Relaxed structures from a DFT study of the aqueous cleavage of the Si-Si bond of Si(OH)3-SiH3 (a cluster model of silicon) by HF; 6 further explicit waters

They can include metastable forms and fragments. Learned potentials proposed many of the starting structures.

The reactants' complex (1 F, 19 H, 9 O and 2 Si atoms, singlet), relaxed in B3LYP-D4 in a continuum of water:
31
pbc="F F F"
O 2.256 -0.324 -0.954
Si 0.825 0.375 -1.323
O -0.393 -0.736 -1.412
O 0.504 1.473 -0.121
Si 0.966 1.447 -3.398
F 1.922 -0.636 3.261
O -1.821 2.872 -0.227
O 2.289 -2.111 1.08
O 0.101 0.623 2.44
O -0.275 -2.732 0.402
O -2.872 0.248 -0.419
O -1.913 -1.015 1.881
H 2.32 -0.974 -0.206
H -0.375 -1.518 -0.796
H -0.318 2.024 -0.193
H -0.309 2.157 -3.683
H 1.215 0.469 -4.49
H 2.067 2.446 -3.397
H 1.08 -0.052 2.886
H -1.941 3.479 -0.975
H -1.998 3.405 0.564
H 2.253 -1.628 1.941
H 3.025 -2.739 1.148
H 0.329 0.961 1.536
H -0.679 0.007 2.285
H 0.671 -2.674 0.688
H -0.427 -3.653 0.141
H -2.099 -0.12 -0.897
H -2.647 1.198 -0.329
H -1.405 -1.729 1.435
H -2.353 -0.542 1.134

The products' complex (1 F, 19 H, 9 O and 2 Si atoms, singlet), relaxed in B3LYP-D4 in a continuum of water:
31
pbc="F F F"
O 0.631 -2.097 0.901
Si 0.186 -0.792 1.78
O -1.233 -0.19 1.295
O 1.425 0.241 1.868
Si -1.327 3.004 2.311
F -0.07 -1.251 3.305
O -1.46 0.562 -1.208
O -0.525 -1.699 -2.479
O 2.457 1.029 -0.435
O -1.332 -3.438 -0.38
O 2.075 -1.543 -1.411
O 0.436 2.598 -1.555
H 1.787 1.599 -0.875
H -1.331 0.117 0.34
H -1.42 4.407 2.793
H -0.912 2.137 3.438
H -2.657 2.585 1.806
H -0.327 2.94 1.221
H -0.091 -2.643 0.492
H -0.816 1.284 -1.377
H -1.128 -0.214 -1.726
H -0.875 -2.362 -1.848
H 0.431 -1.656 -2.259
H 1.831 0.581 1.014
H 2.42 0.169 -0.912
H -2.221 -3.29 -0.018
H -1.25 -4.401 -0.467
H 1.707 -1.856 -0.553
H 2.795 -2.154 -1.631
H 0.229 3.358 -0.988
H 0.566 2.97 -2.442

An intermediate (1 F, 19 H, 9 O and 2 Si atoms, singlet), relaxed in B3LYP-D4 in a continuum of water:
31
pbc="F F F"
O -0.56 1.195 0.263
Si -1.519 0.458 1.517
O -0.815 1.421 2.707
O -0.773 -1.082 1.286
Si -3.542 0.928 0.41
F -2.542 -0.311 2.767
O 2.27 1.396 0.38
O -0.447 0.325 -2.195
O 2.26 -2.101 -0.958
O 2.071 -1.089 1.587
O 2.319 0.391 -2.189
O -0.266 -1.986 -1.079
H 2.459 -1.281 -1.468
H -1.151 1.23 3.595
H -1.145 -1.763 1.869
H -4.417 1.806 1.242
H -3.408 1.604 -0.914
H -4.326 -0.319 0.167
H -0.584 0.753 -1.29
H 2.777 2.204 0.548
H 0.398 1.311 0.439
H 1.36 0.455 -2.405
H -1.166 0.624 -2.772
H 2.256 -0.168 1.296
H 0.773 -2.114 -1.066
H 2.33 -1.815 -0.01
H 1.092 -1.131 1.587
H 2.797 0.728 -2.961
H 2.421 1.163 -0.566
H -0.504 -1.676 -0.133
H -0.418 -1.157 -1.653

An intermediate (1 F, 19 H, 9 O and 2 Si atoms, singlet), relaxed in B3LYP-D4 in a continuum of water:
31
pbc="F F F"
O -0.232 1.3 2.215
Si -0.661 -0.229 1.919
O 0.593 -1.238 2.139
O -1.33 -0.478 0.457
Si -2.922 1.921 -1.045
F -1.778 -0.553 3.038
O 1.704 2.264 0.628
O 0.562 -3.668 1.106
O 1.653 -0.633 -1.636
O 2.779 -0.292 0.616
O 0.389 1.634 -1.703
O -0.24 -2.332 -1.174
H 1.145 0.243 -1.741
H 0.549 -2.186 1.811
H -1.723 0.308 -0.069
H -4.024 1.376 -1.938
H -3.777 2.381 0.124
H -2.729 3.268 -1.723
H -0.124 -4.256 1.46
H 2.038 3.167 0.739
H 0.482 1.72 1.664
H -0.575 1.57 -1.451
H 0.244 -3.406 0.212
H 2.618 0.676 0.704
H 0.943 -1.357 -1.525
H 2.153 -0.549 -0.724
H 2.142 -0.693 1.249
H 0.414 2.156 -2.521
H 1.288 2.223 -0.266
H -0.795 -1.701 -0.647
H -0.786 -2.637 -1.916
